Relaxed surfaces of C9Sc7Ta4WF6Na (P1)

Miller indices refer to the conventional cell with roughly a = 5.5 Å, b = 5.5 Å, c = 13.4 Å, alpha = 94.0°, beta = 94.0°, gamma = 120.0°. A slab's termination, or an adsorbate's site, needn't be the most stable one. Unless it was free, the lattice is the bulk crystal's, which may come from another functional.

A (001) slab (9 C, 6 F, 1 Na, 7 Sc, 4 Ta and 1 W atoms), relaxed in r2SCAN with the first 12 atoms held:
28
Lattice="5.5459 0 0 2.7734 4.8025 0 0 0 26.6576" pbc="T T F"
C 7.378 3.2 11.549
C 4.606 4.801 11.536
C 4.604 1.6 11.567
Ta 2.716 1.581 12.894
Ta 5.534 3.247 12.895
Ta 2.794 4.773 12.894
C 6.459 1.606 14.104
C 3.674 3.202 14.104
C 6.456 4.793 14.105
W 4.604 1.598 15.259
Ta 7.381 3.201 15.368
Sc 4.605 4.8 15.383
Na 4.605 4.801 7.497
F 0.073 0.009 9.022
F 2.72 1.516 9.022
F 5.476 3.273 9.022
Sc 6.449 1.606 10.375
Sc 3.677 3.193 10.374
Sc 6.462 4.801 10.374
C 2.774 1.64 16.651
C 5.558 3.165 16.651
C 8.259 4.794 16.651
Sc 3.671 0 17.891
Sc 6.458 1.589 17.89
Sc 3.69 3.207 17.891
F 4.606 1.599 19.031
F 7.379 3.2 19.058
F 4.606 4.801 19.076

A (2-12) slab (45 C, 30 F, 5 Na, 35 Sc, 20 Ta and 5 W atoms), relaxed in r2SCAN with the first 53 atoms held:
140
Lattice="9.6059 0 0 -1.6152 14.7948 0 0 0 27.2637" pbc="T T F"
Ta 1.613 9.686 11.359
Ta 4.806 9.65 11.431
Ta 7.945 9.671 11.389
C 6.389 8.042 11.63
C -0.016 8.071 11.642
C 3.187 8.054 11.635
Sc 1.587 6.588 11.942
Sc 4.782 6.584 11.949
Sc 7.995 6.583 11.951
F 6.38 5.033 12.132
F 0.059 4.984 12.232
F 3.121 4.978 12.244
Na 1.585 3.155 12.335
F 0.084 1.356 12.436
F 3.114 1.382 12.449
F 6.403 1.266 12.544
Sc 0.002 14.53 12.737
Sc 3.174 14.534 12.723
Sc 6.391 14.523 12.746
C 4.75 13.067 13.037
C 8.017 13.082 13.025
C 1.597 13.054 13.082
W -0.017 11.39 13.259
Ta 3.19 11.488 13.307
Sc 6.388 11.501 13.314
C 1.594 9.948 13.582
C 4.782 9.949 13.58
C 7.988 9.944 13.592
Ta 0.003 8.436 13.924
Ta 3.142 8.457 13.882
Ta 6.416 8.472 13.852
C 1.586 6.829 14.123
C 7.99 6.841 14.128
C 4.787 6.858 14.135
Sc -0.021 5.37 14.442
Sc 3.192 5.369 14.444
Sc 6.39 5.375 14.435
F 1.577 3.819 14.625
F 4.862 3.77 14.725
F 7.924 3.764 14.737
Na 6.388 1.941 14.828
F 4.887 0.143 14.929
F 7.917 0.168 14.942
F 1.6 0.053 15.037
Sc 1.588 13.309 15.239
Sc 4.805 13.317 15.23
Sc 7.977 13.32 15.216
C -0.053 11.853 15.53
C 3.214 11.868 15.518
C 6.4 11.84 15.575
W 4.786 10.176 15.752
Sc 1.585 10.287 15.807
Ta 7.993 10.274 15.8
F -0.01 3.217 7.049
F 3.209 3.229 7.018
F 6.41 3.43 7.583
Sc 1.616 1.994 7.704
Sc 4.765 1.98 7.685
Sc 8.027 1.978 7.663
C 0.089 0.523 8.04
C 6.347 0.545 7.978
C 3.18 0.51 8.055
Sc 6.396 13.793 8.262
C 4.76 12.275 8.542
Ta 3.179 13.812 8.487
C 1.567 12.32 8.561
C 8.025 12.297 8.581
W -0.013 13.825 8.564
Ta 3.184 10.857 9.049
Ta 6.382 10.889 9.009
C 1.587 9.273 9.11
C 4.778 9.313 9.139
C 7.992 9.3 9.122
Ta -0.011 10.86 9.067
Sc -0.008 7.822 9.438
Sc 3.174 7.818 9.434
Sc 6.389 7.859 9.438
Na 6.381 4.377 9.656
F 4.878 6.211 9.697
F 7.9 6.209 9.712
F 1.582 6.299 9.733
F 4.856 2.498 9.793
F 7.959 2.492 9.757
F 1.607 2.449 9.887
Sc -0.06 0.933 10.216
Sc 3.219 0.948 10.238
Sc 6.445 0.91 10.206
C -0.042 14.267 10.534
C 3.222 14.264 10.518
C 6.383 14.234 10.557
W 4.795 12.667 10.841
Ta 7.969 12.708 10.844
Sc 1.589 12.693 10.889
C -0.023 11.147 11.097
C 3.196 11.154 11.097
C 6.385 11.16 11.075
C -0.019 8.733 16.065
C 3.183 8.747 16.071
C 6.392 8.766 16.088
Ta 1.614 7.222 16.315
Ta 4.837 7.248 16.306
Ta 7.907 7.254 16.314
C -0.011 5.661 16.637
C 3.192 5.656 16.635
C 6.385 5.652 16.626
Sc 1.587 4.164 16.923
Sc 4.79 4.182 16.964
Sc 7.989 4.185 16.963
F 0.023 2.606 17.367
F 3.152 2.611 17.384
F 6.388 2.592 17.395
Na 1.584 0.707 17.505
F 4.792 13.626 17.52
F 8.049 13.706 17.494
F 1.512 13.751 17.491
Sc -0.001 12.027 17.749
Sc 3.161 12.034 17.717
Sc 6.398 12.034 17.734
C 4.736 10.632 18.013
C 8.048 10.608 18.001
W 0.014 8.973 18.06
Ta 3.165 9.041 18.118
C 1.573 10.574 18.135
Sc 6.395 9.114 18.323
C 1.577 7.598 18.623
C 4.755 7.573 18.598
C 8.045 7.597 18.594
Na 6.363 0.583 18.696
Ta 0.009 6.095 18.684
Ta 3.15 6.1 18.695
Ta 6.408 6.13 18.687
C 1.587 4.562 19.179
C 4.773 4.625 19.177
C 8.011 4.625 19.205
Sc -0.02 3.139 19.46
Sc 3.19 3.15 19.474
F 1.589 1.65 19.614
Sc 6.396 3.309 19.61
F 7.887 1.732 19.829
F 4.883 1.754 19.862

A (-123) slab (45 C, 30 F, 5 Na, 35 Sc, 20 Ta and 5 W atoms), relaxed in r2SCAN with the first 28 atoms held:
140
Lattice="9.6051 0 0 3.1879 16.2033 0 0 0 24.3858" pbc="T T F"
F 3.115 9.931 12.016
F 9.656 9.922 12.003
Sc 4.783 11.555 12.046
Sc 7.996 11.555 12.049
F 6.396 9.995 12.108
Sc 11.191 11.56 12.055
C 6.389 13.046 12.14
C 3.186 13.072 12.122
C 9.591 13.057 12.133
Ta 4.834 14.692 12.128
Ta 7.971 14.665 12.088
C 0.005 0.01 12.196
C 3.194 0.008 12.193
C 6.404 0.002 12.185
Ta 1.602 1.571 12.226
Sc 8.004 1.585 12.221
C 3.191 3.154 12.209
C 9.642 3.18 12.247
F 6.4 6.228 12.247
Na 11.193 8.109 12.198
Ta 11.165 14.71 12.153
W 4.801 1.483 12.292
C 6.375 3.184 12.267
Sc 1.615 4.67 12.333
Sc 4.787 4.67 12.334
Sc 8.016 4.661 12.316
F 3.113 6.336 12.353
F 9.677 6.281 12.383
F 3.083 7.07 7.234
F 9.712 7.05 7.26
Sc 4.777 8.554 7.446
F 6.381 7.073 7.533
Sc 8.001 8.54 7.464
Sc 11.186 8.596 7.472
C 3.192 10.044 7.535
C 6.39 10.006 7.512
C 9.58 10.036 7.518
C 3.219 13.077 7.614
C 6.401 13.105 7.584
C 9.533 13.098 7.611
Sc 11.183 14.651 7.629
C 6.407 16.133 7.606
C 0.047 0.001 7.714
Sc 4.81 1.443 7.747
Sc 8.007 1.468 7.743
Na 1.637 5.243 7.721
Ta 4.821 11.608 7.745
C 9.532 16.182 7.727
Sc 1.619 1.457 7.78
F 6.411 3.008 7.77
F 9.677 3.097 7.79
F 3.064 3.203 7.779
Ta 7.966 11.601 7.754
Ta 11.177 11.613 7.75
Ta 4.819 14.622 7.861
W 7.955 14.561 7.926
F 4.838 8.374 9.594
F 7.936 8.372 9.612
Na 6.383 6.465 9.745
F 11.189 8.435 9.693
Sc 3.192 9.991 9.776
Sc 6.386 9.973 9.8
Sc 9.585 9.994 9.776
C 4.787 11.503 9.843
C 7.979 11.504 9.838
C 8.008 1.551 9.904
C 11.196 11.5 9.851
Ta 3.135 13.129 9.919
Ta 6.36 13.1 9.918
Ta 9.675 13.132 9.913
C 4.791 14.65 9.922
C 7.994 14.636 9.927
C 11.188 14.655 9.892
Sc 3.202 0.032 9.981
Ta 6.431 -0.001 9.953
C 1.572 1.598 9.971
C 4.839 1.596 9.958
Sc 3.214 3.082 10.017
Sc 6.413 3.08 10.038
Sc 9.599 3.087 10.047
F 1.6 4.671 9.972
W 12.764 16.122 9.991
F 4.867 4.701 10.084
F 7.918 4.754 10.073
F 4.85 11.506 14.293
F 7.919 11.506 14.295
Sc 3.191 13.141 14.338
Sc 9.588 13.138 14.339
Sc 6.391 13.151 14.35
Ta 6.418 0.041 14.375
Ta 9.587 0.038 14.359
Ta 3.191 0.051 14.394
Sc 3.2 3.127 14.428
F 11.197 11.561 14.411
C 11.191 14.64 14.419
C 4.787 14.653 14.427
C 7.993 14.662 14.419
C 1.597 1.57 14.457
C 4.808 1.57 14.458
C 8 1.584 14.485
W 9.6 3.115 14.474
Ta 6.423 3.153 14.469
C 4.832 4.739 14.535
C 8.003 4.706 14.52
C 1.567 4.735 14.551
Sc 3.213 6.235 14.601
Sc 6.45 6.227 14.623
Sc 9.555 6.213 14.627
F 1.604 7.796 14.661
Na 6.371 9.742 14.679
F 4.85 7.839 14.8
F 7.943 7.866 14.812
Ta 1.608 1.603 16.521
Ta 4.795 1.6 16.505
Ta 8.003 1.64 16.561
Ta 1.61 4.604 16.619
W 4.793 4.602 16.563
F 3.093 13.098 16.606
F 9.681 13.09 16.592
F 6.393 13.192 16.574
Sc 4.8 14.754 16.625
Sc 7.982 14.756 16.633
Sc 11.188 14.778 16.608
C 3.2 0.028 16.722
C 6.4 0.05 16.705
C 9.612 0.064 16.677
Na 11.199 10.963 16.67
C 3.22 3.125 16.782
C 6.366 3.099 16.77
C 9.631 3.088 16.811
Sc 7.993 4.635 16.846
C 3.214 6.168 16.849
C 6.328 6.203 16.88
C 9.646 6.225 16.852
Sc 1.623 7.648 16.881
Sc 4.778 7.652 16.95
Sc 8.008 7.68 16.948
F 6.39 9.137 16.883
F 3.087 9.202 17.134
F 9.711 9.173 17.111

A (11-4) slab (45 C, 30 F, 5 Na, 35 Sc, 20 Ta and 5 W atoms), relaxed in r2SCAN with the first 28 atoms held:
140
Lattice="9.605 0 0 -0.0005 16.1894 0 0 0 24.4082" pbc="T T F"
F 1.528 11.495 12.018
F 8.067 11.489 12.007
Ta 6.385 0.042 12.099
Ta 3.248 0.068 12.136
F 4.811 11.561 12.111
Sc 3.196 13.12 12.052
Sc 6.409 13.122 12.053
Sc 9.603 13.125 12.061
C 1.601 14.637 12.129
C 4.802 14.612 12.148
C 8.004 14.622 12.14
Ta 9.577 0.087 12.163
C 1.608 1.589 12.207
C 4.795 1.588 12.204
C 8.006 1.582 12.196
Sc -0.001 3.163 12.233
Ta 3.203 3.153 12.244
C 4.792 4.726 12.229
F 4.803 7.829 12.248
Na 9.603 9.674 12.198
W 6.403 3.061 12.302
C 1.638 4.76 12.263
C 7.978 4.77 12.278
Sc 0.002 6.236 12.332
Sc 3.207 6.257 12.358
Sc 6.391 6.251 12.353
F 1.528 7.86 12.401
F 8.092 7.891 12.387
F 1.483 8.634 7.238
F 8.112 8.62 7.259
F 4.794 8.642 7.535
Sc 3.187 10.12 7.451
Sc 6.41 10.111 7.466
Sc 9.597 10.163 7.477
C 1.603 11.611 7.539
C 4.799 11.575 7.516
C 7.991 11.605 7.522
Sc 9.594 0.03 7.639
C 4.817 1.509 7.624
C 1.632 14.645 7.621
C 4.812 14.674 7.592
C 7.945 14.668 7.618
C 1.651 1.584 7.722
C 7.945 1.569 7.734
Na 9.57 6.808 7.722
Ta 3.232 13.175 7.75
Sc 0.006 3.041 7.766
Sc 6.378 3.026 7.759
Sc 3.222 3.051 7.782
F 4.81 4.623 7.782
F 1.51 4.692 7.806
F 8.145 4.745 7.797
Ta 6.379 13.169 7.76
Ta 9.587 13.18 7.756
Ta 3.228 0.004 7.87
W 6.369 16.13 7.936
F 3.249 9.941 9.598
F 6.347 9.938 9.612
Na 4.799 8.031 9.747
F 9.601 10.001 9.699
Sc 4.798 11.539 9.805
Sc 1.604 11.559 9.78
Sc 7.997 11.561 9.781
C 3.2 13.069 9.848
C 6.392 13.071 9.843
C 3.203 0.028 9.93
C 6.407 0.015 9.936
C 9.6 0.034 9.902
C 9.604 3.133 9.928
C 0.003 13.067 9.857
Ta 1.548 14.696 9.927
Ta 4.771 14.666 9.925
Ta 8.088 14.7 9.92
W 1.574 1.5 10.004
Sc 4.801 1.608 9.994
Ta 8.031 1.59 9.961
C 3.169 3.179 9.972
C 6.446 3.177 9.97
Sc 4.809 4.647 10.025
F 9.601 6.276 9.974
Sc 1.597 4.671 10.063
Sc 8.007 4.681 10.065
F 3.279 6.308 10.097
F 6.336 6.282 10.1
F 3.264 13.071 14.298
F 6.336 13.072 14.3
Sc 1.604 14.704 14.345
Sc 8.001 14.7 14.346
C -0.001 0.014 14.428
C 3.201 0.026 14.436
C 6.407 0.035 14.429
Ta 1.583 1.615 14.37
Ta 4.793 1.628 14.404
Ta 8.019 1.617 14.387
Sc 4.801 4.705 14.444
F 0.004 13.123 14.418
Sc 4.804 14.714 14.358
C 3.199 3.148 14.47
C 6.409 3.148 14.47
C 9.601 3.162 14.499
W 1.597 4.695 14.49
Ta 8.025 4.731 14.486
C 0.003 6.279 14.539
C 3.171 6.317 14.568
C 6.427 6.316 14.553
Sc 1.566 7.789 14.649
Sc 4.798 7.813 14.619
Sc 8.039 7.802 14.649
F 9.603 9.387 14.723
Na 4.807 11.307 14.68
F 3.278 9.441 14.808
F 6.33 9.419 14.826
Ta 3.211 3.179 16.533
Ta 6.397 3.175 16.517
Sc 3.214 0.126 16.635
Sc 6.395 0.128 16.642
Sc 9.602 0.149 16.616
Ta 0 3.215 16.576
Ta 3.217 6.188 16.644
W 6.388 6.176 16.58
F 8.098 14.647 16.599
F 1.504 14.657 16.613
F 4.806 14.753 16.581
C 1.608 1.639 16.688
C 4.802 1.602 16.732
C 8.002 1.626 16.716
Na 9.601 12.529 16.675
C 1.631 4.662 16.827
C 4.819 4.699 16.796
C 7.963 4.676 16.785
Sc 9.599 6.203 16.856
C 1.654 7.8 16.872
C 4.81 7.751 16.9
C 7.928 7.77 16.874
Sc 9.59 9.22 16.929
F 4.809 10.738 16.89
Sc 6.39 9.227 16.976
Sc 3.21 9.252 16.957
F 1.479 10.749 17.141
F 8.111 10.749 17.163

A (2-12) slab (45 C, 30 F, 5 Na, 35 Sc, 20 Ta and 5 W atoms), relaxed in r2SCAN with the first 53 atoms held:
140
Lattice="9.6059 0 0 -1.6152 14.7948 0 0 0 27.3775" pbc="T T F"
Ta 1.613 9.686 11.359
Ta 4.806 9.65 11.431
Ta 7.945 9.671 11.389
C 6.389 8.042 11.63
C -0.016 8.071 11.642
C 3.187 8.054 11.635
Sc 1.587 6.588 11.942
Sc 4.782 6.584 11.949
Sc 7.995 6.583 11.951
F 6.38 5.033 12.132
F 0.059 4.984 12.232
F 3.121 4.978 12.244
Na 1.585 3.155 12.335
F 0.084 1.356 12.436
F 3.114 1.382 12.449
F 6.403 1.266 12.544
Sc 0.002 14.53 12.737
Sc 3.174 14.534 12.723
Sc 6.391 14.523 12.746
C 4.75 13.067 13.037
C 8.017 13.082 13.025
C 1.597 13.054 13.082
W -0.017 11.39 13.259
Ta 3.19 11.488 13.307
Sc 6.388 11.501 13.314
C 1.594 9.948 13.582
C 4.782 9.949 13.58
C 7.988 9.944 13.592
Ta 0.003 8.436 13.924
Ta 3.142 8.457 13.882
Ta 6.416 8.472 13.852
C 1.586 6.829 14.123
C 7.99 6.841 14.128
C 4.787 6.858 14.135
Sc -0.021 5.37 14.442
Sc 3.192 5.369 14.444
Sc 6.39 5.375 14.435
F 1.577 3.819 14.625
F 4.862 3.77 14.725
F 7.924 3.764 14.737
Na 6.388 1.941 14.828
F 4.887 0.143 14.929
F 7.917 0.168 14.942
F 1.6 0.053 15.037
Sc 1.588 13.309 15.239
Sc 4.805 13.317 15.23
Sc 7.977 13.32 15.216
C -0.053 11.853 15.53
C 3.214 11.868 15.518
C 6.4 11.84 15.575
W 4.786 10.176 15.752
Sc 1.585 10.287 15.807
Ta 7.993 10.274 15.8
F 0.007 3.209 7.029
F 6.394 3.42 7.533
Sc 1.526 1.948 7.711
Sc 4.859 1.941 7.688
Sc 8.027 1.969 7.676
C 0.077 0.515 8.033
C 3.191 0.539 8.002
C 6.356 0.541 7.975
Sc 6.394 13.78 8.272
C 4.76 12.274 8.537
Ta 3.151 13.804 8.484
C 1.571 12.311 8.562
C 8.024 12.295 8.581
W 0.015 13.819 8.559
Ta 3.174 10.866 9.049
Ta 6.381 10.888 9.005
C 1.589 9.263 9.111
C 4.781 9.316 9.135
C 7.99 9.301 9.121
Ta -0.005 10.872 9.068
Sc -0.005 7.829 9.435
Sc 3.172 7.826 9.433
Sc 6.39 7.864 9.437
F 7.953 2.5 9.75
Na 6.393 4.373 9.687
F 4.878 6.203 9.688
F 7.898 6.201 9.711
F 1.585 6.287 9.731
F 4.9 2.499 9.787
F 1.568 2.444 9.881
Sc -0.06 0.918 10.231
Sc 6.444 0.897 10.227
Sc 3.215 0.954 10.218
C -0.038 14.266 10.532
C 3.216 14.266 10.517
C 6.383 14.231 10.556
W 4.795 12.661 10.842
Ta 7.97 12.703 10.848
Sc 1.589 12.697 10.892
C -0.02 11.149 11.1
C 3.192 11.155 11.1
C 6.386 11.159 11.074
C -0.016 8.729 16.067
C 3.184 8.745 16.068
C 6.392 8.764 16.086
Ta 1.623 7.217 16.31
Ta 4.841 7.246 16.304
Ta 7.907 7.25 16.312
C 6.389 5.65 16.623
C -0.002 5.655 16.636
C 3.194 5.65 16.634
Sc 1.595 4.152 16.914
Sc 4.793 4.173 16.935
Sc 7.997 4.175 16.934
F 6.407 2.649 17.304
F 0.043 2.605 17.362
F 3.149 2.608 17.362
F -1.44 13.718 17.399
Na 1.605 0.687 17.503
F 1.511 13.718 17.478
F 4.661 13.663 17.455
Sc 3.173 12.053 17.705
Sc -0.005 12.03 17.753
Sc 6.389 12.083 17.885
C 4.73 10.609 17.977
C 8.063 10.578 17.987
W 0.014 8.966 18.059
Ta 3.168 9.04 18.112
C 1.576 10.564 18.124
Sc 6.398 9.106 18.322
C 1.579 7.587 18.624
C 4.759 7.558 18.586
C 8.05 7.578 18.584
Ta 0.014 6.078 18.68
Ta 3.162 6.085 18.692
Ta 6.41 6.1 18.68
C 4.787 4.588 19.149
C 1.601 4.545 19.161
C 8.016 4.593 19.156
Na 6.649 0.019 19.464
Sc -0.012 3.116 19.454
Sc 3.212 3.114 19.453
Sc 6.404 3.2 19.466
F 1.611 1.647 19.6
F 6.316 13.144 19.569
F 4.931 1.692 19.85
F 7.935 1.768 19.95

A (11-2) slab (36 C, 24 F, 4 Na, 28 Sc, 16 Ta and 4 W atoms), relaxed in r2SCAN with the first 46 atoms held:
112
Lattice="9.605 0 0 -0.001 13.8023 0 0 0 25.1828" pbc="T T F"
Sc 1.606 10.945 10.705
Sc 4.801 10.946 10.714
Sc 7.998 10.943 10.704
C 1.638 3.723 10.815
C 4.792 3.702 10.772
C 7.978 3.728 10.832
C -0.001 12.32 11.286
C 3.201 12.333 11.283
C 6.403 12.35 11.277
Sc 0.002 5.093 11.368
Sc 3.207 5.105 11.399
Sc 6.391 5.1 11.393
Ta 1.583 0.063 11.775
Ta 8.051 0.076 11.819
F 4.803 6.625 11.815
Ta 4.775 0.084 11.85
F 1.528 6.603 11.969
F 8.092 6.637 11.966
C 3.204 1.484 12.376
C 6.41 1.488 12.388
C 9.598 1.488 12.385
Na 9.603 8.383 12.376
F 1.528 10.161 12.808
F 8.067 10.158 12.795
Sc 4.802 2.965 12.932
Ta 8.006 2.952 12.939
F 4.811 10.192 12.917
W 1.6 2.846 12.964
C 9.595 4.442 13.444
Sc -0.002 11.686 13.386
Sc 3.196 11.683 13.376
Sc 6.409 11.685 13.378
C 3.176 4.467 13.505
C 6.44 4.462 13.487
C 1.601 13.09 13.949
Sc 4.804 5.833 14.04
C 4.802 13.06 13.959
C 8.004 13.073 13.955
Sc 1.588 5.84 14.065
Sc 8.009 5.845 14.071
Ta 6.385 0.803 14.448
Ta 3.249 0.815 14.491
Ta 9.578 0.824 14.523
F 0.001 7.364 14.487
F 6.33 7.343 14.642
F 3.289 7.377 14.638
F 1.613 9.153 7.223
F 7.987 9.179 7.197
Sc 4.786 1.476 7.606
F 4.805 8.894 7.674
Ta 8.015 1.523 7.852
W 1.587 1.566 7.95
Sc 3.177 10.301 8.016
Sc 6.419 10.311 8.009
C 0.011 2.885 8.07
C 3.122 2.91 8.1
C 6.475 2.904 8.122
Sc 0.005 10.227 8.051
C 4.8 11.702 8.548
C 1.576 11.658 8.624
C 8.022 11.677 8.62
Sc 4.806 4.295 8.696
Sc 1.597 4.387 8.737
Sc 7.999 4.372 8.748
F 6.313 5.836 9.226
F 9.594 5.804 9.175
F 3.31 5.862 9.216
Ta 3.242 13.095 9.216
Ta 6.383 13.088 9.227
Ta 9.6 13.065 9.191
Na 4.804 7.647 9.586
C 4.801 0.74 9.697
C 1.597 0.769 9.749
C 8.002 0.777 9.745
F 3.27 9.464 10.002
F 6.34 9.469 10.001
F 9.596 9.46 10.116
W 6.365 2.125 10.31
Sc 0 2.238 10.334
Ta 3.218 2.201 10.313
Na 4.814 9.125 15.033
C 1.603 2.242 15.069
C 4.803 2.24 15.109
C 8.001 2.242 15.084
F 3.258 10.883 15.484
F 6.341 10.873 15.483
Ta 3.232 3.737 15.732
W 6.384 3.677 15.737
Sc 9.591 3.745 15.75
F 0.012 10.899 15.682
Sc 1.617 12.478 16.038
Sc 7.984 12.46 16.046
C 1.654 5.298 16.14
Sc 4.809 12.447 16.068
C 4.812 5.235 16.17
C 7.944 5.274 16.151
C 3.222 0.005 16.617
Sc 9.592 6.55 16.647
C 6.395 13.793 16.637
C 9.6 13.782 16.589
Sc 3.214 6.619 16.69
Sc 6.395 6.586 16.704
Ta 1.579 1.568 17.045
F 4.815 8.075 17.039
Ta 4.778 1.543 17.093
Ta 8.033 1.541 17.072
F 1.511 7.952 17.35
F 8.101 7.965 17.355
Na 0.012 9.525 17.417
C 3.24 2.793 17.547
C 6.388 2.865 17.468
C 9.586 2.583 17.759

A (1-20) slab (36 C, 24 F, 4 Na, 28 Sc, 16 Ta and 4 W atoms), relaxed in r2SCAN with the first 63 atoms held:
112
Lattice="9.6051 0 0 -1.6137 13.3349 0 0 0 29.9614" pbc="T T F"
C 1.587 11.039 11.934
C 4.788 11.052 11.933
C 7.989 11.071 11.932
Na 1.588 6.964 12.221
C 1.572 2.892 12.524
C 4.839 2.899 12.505
C 7.993 2.896 12.46
Ta 3.168 12.457 12.719
Ta 0.032 12.46 12.767
Ta 6.363 12.462 12.797
F 0.051 8.62 12.982
F 3.115 8.622 12.998
F 6.396 8.629 13.11
Sc -0.016 4.134 13.343
Sc 3.213 4.135 13.323
Sc 6.417 4.134 13.343
C 0.004 0.397 13.604
C 3.193 0.396 13.601
C 6.403 0.395 13.59
Sc 1.585 10 13.866
Sc 4.783 10.001 13.856
Sc 7.996 9.999 13.858
F 1.597 5.516 14.066
F 4.874 5.493 14.21
F 7.915 5.555 14.213
W 4.8 1.613 14.441
Ta 1.601 1.721 14.429
Sc 8.003 1.736 14.432
C -0.014 11.246 14.699
C 6.389 11.233 14.7
C 3.186 11.265 14.698
Na 6.39 7.158 14.987
C 3.19 3.09 15.226
C 0.036 3.093 15.271
C 6.375 3.086 15.291
Ta 4.834 12.654 15.533
Ta 7.971 12.651 15.485
Ta 1.56 12.656 15.564
F 4.853 8.814 15.748
F 7.917 8.816 15.764
F 1.593 8.823 15.876
Sc 1.614 4.328 16.109
Sc 4.786 4.328 16.109
Sc 8.015 4.33 16.09
C 1.6 0.589 16.356
C 4.807 0.591 16.37
C 7.995 0.59 16.367
Sc -0.02 10.195 16.622
Sc 3.193 10.194 16.624
Sc 6.388 10.194 16.632
F 6.399 5.71 16.833
F 0.071 5.687 16.976
F 3.112 5.749 16.979
W -0.003 1.807 17.207
Sc 3.2 1.93 17.198
Ta 6.404 1.915 17.195
C 1.587 11.427 17.466
C 4.788 11.44 17.465
C 7.989 11.459 17.464
Na 1.587 7.352 17.753
C 4.838 3.287 18.037
C 7.993 3.284 17.992
C 1.572 3.28 18.057
F 6.384 9.037 7.192
F -0.006 8.852 7.345
F 3.176 8.872 7.334
Sc 1.582 9.811 8.316
Sc 4.78 9.815 8.302
Sc 7.993 9.802 8.31
C -0.022 11.048 9.192
C 6.39 11.016 9.24
C 3.184 11.054 9.197
F 4.772 8.61 10.069
F 8.002 8.602 10.083
F 1.585 8.521 10.207
Ta 1.566 12.25 10.178
Ta 4.827 12.264 10.174
Ta 7.968 12.256 10.188
C 1.541 0.284 10.835
C 4.834 0.261 10.829
C 8.018 0.312 10.81
Sc -0.022 9.821 11.066
Sc 3.194 9.82 11.058
Sc 6.39 9.768 11.071
Sc 3.193 1.608 11.645
Ta 6.426 1.483 11.821
W -0.029 1.392 11.853
Ta 3.175 12.868 18.135
Ta -0.004 12.864 18.152
Ta 6.386 12.865 18.18
Sc -0.051 4.48 18.889
Sc 3.214 4.518 18.888
Sc 6.448 4.481 18.907
C 6.366 0.678 19.118
C 0.025 0.643 19.16
C 3.219 0.694 19.156
W 4.809 2.085 19.708
Ta 1.598 2.081 19.769
F 1.602 5.805 19.769
F 4.848 5.765 19.923
F 7.931 5.776 19.946
Sc 7.997 1.96 19.955
C 3.198 3.284 20.739
C 6.317 3.247 20.806
C 0.055 3.313 20.771
Na 6.36 7.347 20.784
Sc 1.61 4.551 21.623
Sc 4.753 4.435 21.663
Sc 8.01 4.461 21.671
F 6.387 5.775 22.325
F -0.029 5.446 22.653
F 3.209 5.405 22.726

A (2-10) slab (36 C, 24 F, 4 Na, 28 Sc, 16 Ta and 4 W atoms), relaxed in r2SCAN with the first 63 atoms held:
112
Lattice="9.6059 0 0 -1.6151 13.3347 0 0 0 29.9634" pbc="T T F"
C 1.563 2.116 11.926
C 4.829 2.125 11.91
C 8.015 2.121 11.973
Na 1.585 6.188 12.216
C 1.586 10.264 12.5
C 4.787 10.296 12.501
C 7.99 10.277 12.501
W 6.401 0.644 12.76
Ta 0.003 0.753 12.767
Sc 3.201 0.767 12.769
F 0.084 4.558 12.982
F 3.114 4.586 12.984
F 6.403 4.515 13.116
Sc -0.021 9.031 13.342
Sc 3.192 9.03 13.344
Sc 6.39 9.032 13.333
C -0.021 12.762 13.596
C 3.185 12.762 13.609
C 6.397 12.762 13.598
Sc 1.617 3.167 13.867
Sc 4.789 3.166 13.853
Sc 8.006 3.164 13.879
F 1.577 7.661 14.091
F 4.862 7.652 14.202
F 7.924 7.651 14.216
Ta 1.613 11.493 14.401
Ta 7.945 11.491 14.434
Ta 4.806 11.488 14.481
C 0.026 1.931 14.676
C 3.212 1.927 14.739
C 6.366 1.922 14.692
Na 6.388 5.995 14.982
C -0.016 10.102 15.267
C 3.187 10.084 15.266
C 6.389 10.071 15.266
W 1.598 0.45 15.525
Ta 4.806 0.559 15.533
Sc 8.004 0.573 15.535
F 4.887 4.364 15.748
F 7.917 4.393 15.75
F 1.6 4.321 15.881
Sc 1.587 8.839 16.099
Sc 4.782 8.837 16.108
Sc 7.995 8.837 16.11
C 1.594 12.568 16.364
C 4.782 12.568 16.362
C 7.988 12.568 16.375
Sc -0.014 2.972 16.619
Sc 3.203 2.97 16.644
Sc 6.42 2.974 16.633
F 6.38 7.467 16.857
F 0.059 7.459 16.968
F 3.121 7.458 16.982
Ta 0.003 11.294 17.247
Ta 3.142 11.297 17.2
Ta 6.416 11.3 17.166
C 4.829 1.738 17.442
C 1.563 1.728 17.458
C 8.015 1.734 17.505
Na 1.585 5.801 17.748
C 1.586 9.877 18.032
C 4.787 9.909 18.033
C 7.99 9.89 18.032
F 3.212 4.243 7.242
F -0.012 4.242 7.277
F 6.411 4.623 7.659
Sc 4.76 3.313 8.318
Sc 8.035 3.3 8.302
Sc 1.618 3.351 8.335
C 6.348 2.114 9.15
C 0.089 2.117 9.207
C 3.179 2.114 9.224
Na 6.389 6.188 9.222
Sc 8.013 0.796 10.01
F 7.951 4.611 10.03
F 4.861 4.628 10.058
Ta 4.803 0.9 10.196
F 1.607 4.616 10.178
W 1.596 0.94 10.258
C 4.762 12.812 10.809
C 1.57 12.863 10.81
C 8.024 12.85 10.847
Sc -0.054 3.336 11.068
Sc 6.447 3.3 11.075
Sc 3.211 3.353 11.08
Ta -0.003 11.707 11.827
Ta 3.176 11.696 11.817
Ta 6.39 11.702 11.785
W 6.43 0.231 18.113
Ta -0.027 0.318 18.144
Sc 3.213 0.445 18.319
Sc 6.388 8.606 18.894
Sc -0.021 8.658 18.908
Sc 3.194 8.658 18.9
C -0.048 12.432 19.137
C 3.245 12.457 19.129
C 6.374 12.485 19.156
F 1.588 7.357 19.756
Ta 1.608 11.088 19.788
Ta 4.81 11.095 19.777
Ta 7.95 11.101 19.791
F 4.774 7.439 19.88
F 8.007 7.447 19.895
C 6.389 9.852 20.724
C -0.012 9.89 20.768
C 3.195 9.886 20.776
Sc 1.591 8.649 21.651
Sc 4.785 8.639 21.656
Sc 7.998 8.651 21.663
F -0.002 7.711 22.634
F 3.179 7.682 22.613
F 6.394 7.876 22.775
